Relaxed structures from a DFT study of SiBrCl2 adsorbed on Si/Ti-terminated C54-TiSi2(131) (axes a < b < c)

They can include metastable forms and reference structures, such as a clean host or a free molecule. Learned potentials proposed many of the starting structures, and made any amorphous part.

A slab (BrCl2Si49Ti24), relaxed in rev-vdW-DF2 with the first 36 atoms held:
76
Lattice="11.2998 0 0 -0.3276 9.7828 0 0 0 25" pbc="T T F"
Ti 2.534 0.134 6.02
Si -0.004 1.211 6
Si 8.731 2.317 6.04
Ti 6.192 3.394 6.02
Si 3.653 4.472 6
Si 1.088 5.578 6.04
Ti 9.849 6.655 6.02
Si 7.311 7.733 6
Si 4.746 8.839 6.04
Si 6.667 0.95 6.575
Si 4.103 2.057 6.615
Ti 1.564 3.134 6.596
Si 10.325 4.211 6.575
Si 7.76 5.317 6.615
Ti 5.221 6.395 6.596
Si 2.682 7.472 6.575
Si 0.117 8.578 6.615
Ti 8.879 9.656 6.596
Si 4.083 0.167 8.302
Si 1.518 1.274 8.342
Ti 10.279 2.351 8.322
Si 7.74 3.428 8.302
Si 5.175 4.535 8.342
Ti 2.636 5.612 8.322
Si 0.098 6.689 8.302
Si 8.832 7.796 8.342
Ti 6.294 8.873 8.322
Si 8.189 1.013 8.918
Ti 5.651 2.09 8.898
Si 3.112 3.168 8.878
Si 0.547 4.274 8.918
Ti 9.308 5.351 8.898
Si 6.769 6.428 8.878
Si 4.204 7.535 8.918
Ti 1.666 8.612 8.898
Si 10.427 9.69 8.878
Si 0.511 2.393 10.617
Si 4.183 5.643 10.649
Ti 10.356 7.857 10.646
Si 7.832 8.913 10.622
Si 5.6 0.247 10.68
Ti 3.047 1.32 10.682
Si 9.246 3.523 10.69
Ti 6.71 4.593 10.683
Si 1.629 6.769 10.676
Ti 9.725 1.045 11.179
Si 7.226 2.143 11.182
Ti 2.094 4.279 11.217
Si 10.869 5.413 11.189
Ti 5.767 7.556 11.182
Si 3.24 8.654 11.207
Si 0.946 0.012 11.251
Si 4.619 3.244 11.28
Si 8.275 6.527 11.299
Si 0.629 7.844 12.771
Ti 7.125 0.269 12.888
Si 4.675 1.24 12.906
Ti 10.783 3.524 12.881
Si 8.336 4.563 12.926
Si 1.95 2.433 12.98
Si 5.642 5.758 12.997
Ti 3.083 6.815 12.976
Si 9.29 9.001 12.955
Ti 6.202 3.256 13.444
Si 3.691 4.246 13.427
Si 1.052 5.362 13.426
Si 11.183 1.051 13.473
Si 8.738 2.099 13.519
Si 7.288 7.565 13.504
Si 4.832 8.547 13.517
Ti 2.209 9.749 13.539
Ti 9.898 6.551 13.563
Si 2.137 7.281 15.289
Br 10.983 7.086 15.92
Cl 2.071 9.554 15.938
Cl 2.934 6.577 17.083

A slab (BrCl2Si49Ti24), relaxed in rev-vdW-DF2 with the first 36 atoms held:
76
Lattice="11.2998 0 0 -0.3276 9.7828 0 0 0 25" pbc="T T F"
Ti 2.534 0.134 6.02
Si -0.004 1.211 6
Si 8.731 2.317 6.04
Ti 6.192 3.394 6.02
Si 3.653 4.472 6
Si 1.088 5.578 6.04
Ti 9.849 6.655 6.02
Si 7.311 7.733 6
Si 4.746 8.839 6.04
Si 6.667 0.95 6.575
Si 4.103 2.057 6.615
Ti 1.564 3.134 6.596
Si 10.325 4.211 6.575
Si 7.76 5.317 6.615
Ti 5.221 6.395 6.596
Si 2.682 7.472 6.575
Si 0.117 8.578 6.615
Ti 8.879 9.656 6.596
Si 4.083 0.167 8.302
Si 1.518 1.274 8.342
Ti 10.279 2.351 8.322
Si 7.74 3.428 8.302
Si 5.175 4.535 8.342
Ti 2.636 5.612 8.322
Si 0.098 6.689 8.302
Si 8.832 7.796 8.342
Ti 6.294 8.873 8.322
Si 8.189 1.013 8.918
Ti 5.651 2.09 8.898
Si 3.112 3.168 8.878
Si 0.547 4.274 8.918
Ti 9.308 5.351 8.898
Si 6.769 6.428 8.878
Si 4.204 7.535 8.918
Ti 1.666 8.612 8.898
Si 10.427 9.69 8.878
Si 0.509 2.395 10.617
Ti 10.355 7.855 10.643
Si 7.832 8.912 10.622
Si 5.599 0.248 10.681
Ti 3.047 1.32 10.681
Si 9.244 3.525 10.692
Ti 6.709 4.595 10.688
Si 4.183 5.644 10.651
Si 1.633 6.763 10.67
Si 0.944 0.015 11.249
Ti 9.723 1.046 11.179
Si 7.226 2.144 11.182
Ti 2.095 4.277 11.213
Si 10.87 5.412 11.191
Ti 5.768 7.557 11.184
Si 3.242 8.653 11.208
Si 4.619 3.243 11.277
Si 8.276 6.528 11.303
Si 0.633 7.84 12.739
Ti 7.124 0.269 12.886
Si 4.67 1.239 12.91
Ti 10.78 3.521 12.882
Si 8.339 4.57 12.934
Si 1.946 2.432 12.984
Si 5.643 5.762 13.004
Ti 3.075 6.816 12.985
Si 9.288 8.999 12.955
Ti 6.201 3.259 13.444
Si 3.688 4.242 13.42
Si 1.067 5.335 13.43
Si 11.179 1.049 13.469
Si 8.736 2.099 13.519
Si 7.289 7.568 13.512
Si 4.826 8.553 13.517
Ti 2.204 9.74 13.544
Ti 9.916 6.555 13.568
Si 2.004 7.269 15.262
Cl 11.033 7.118 15.772
Cl 1.982 9.546 15.933
Br 2.818 6.457 17.208

A slab (BrCl2Si49Ti24), relaxed in rev-vdW-DF2 with the first 36 atoms held:
76
Lattice="11.2998 0 0 -0.3276 9.7828 0 0 0 25" pbc="T T F"
Ti 2.534 0.134 6.02
Si -0.004 1.211 6
Si 8.731 2.317 6.04
Ti 6.192 3.394 6.02
Si 3.653 4.472 6
Si 1.088 5.578 6.04
Ti 9.849 6.655 6.02
Si 7.311 7.733 6
Si 4.746 8.839 6.04
Si 6.667 0.95 6.575
Si 4.103 2.057 6.615
Ti 1.564 3.134 6.596
Si 10.325 4.211 6.575
Si 7.76 5.317 6.615
Ti 5.221 6.395 6.596
Si 2.682 7.472 6.575
Si 0.117 8.578 6.615
Ti 8.879 9.656 6.596
Si 4.083 0.167 8.302
Si 1.518 1.274 8.342
Ti 10.279 2.351 8.322
Si 7.74 3.428 8.302
Si 5.175 4.535 8.342
Ti 2.636 5.612 8.322
Si 0.098 6.689 8.302
Si 8.832 7.796 8.342
Ti 6.294 8.873 8.322
Si 8.189 1.013 8.918
Ti 5.651 2.09 8.898
Si 3.112 3.168 8.878
Si 0.547 4.274 8.918
Ti 9.308 5.351 8.898
Si 6.769 6.428 8.878
Si 4.204 7.535 8.918
Ti 1.666 8.612 8.898
Si 10.427 9.69 8.878
Ti 3.039 1.334 10.642
Si 0.517 2.391 10.622
Si 4.168 5.657 10.618
Si 7.84 8.904 10.65
Si 5.616 0.241 10.669
Si 9.256 3.509 10.681
Ti 6.705 4.58 10.682
Si 1.601 6.786 10.692
Ti 10.366 7.856 10.688
Ti 9.753 1.034 11.181
Si 7.228 2.13 11.207
Si 4.602 3.276 11.248
Ti 2.082 4.307 11.177
Si 10.884 5.405 11.181
Ti 5.751 7.54 11.22
Si 3.225 8.674 11.19
Si 0.96 0.007 11.302
Si 8.276 6.504 11.276
Si 4.614 1.321 12.738
Ti 10.78 3.53 12.886
Si 8.329 4.499 12.907
Ti 3.138 6.782 12.882
Si 0.696 7.831 12.934
Ti 7.058 0.293 12.982
Si 1.971 2.478 12.956
Si 5.603 5.687 12.982
Si 9.296 9.026 13.006
Ti 9.859 6.519 13.442
Si 7.35 7.497 13.42
Si 4.722 8.596 13.436
Si -0.028 1.046 13.511
Si 8.813 2.024 13.517
Si 3.532 4.31 13.472
Si 1.093 5.359 13.517
Ti 2.598 0.033 13.566
Ti 6.194 3.212 13.555
Si 5.959 0.695 15.25
Cl 3.704 0.601 15.775
Br 6.005 3.208 16.069
Cl 6.357 9.73 17.056
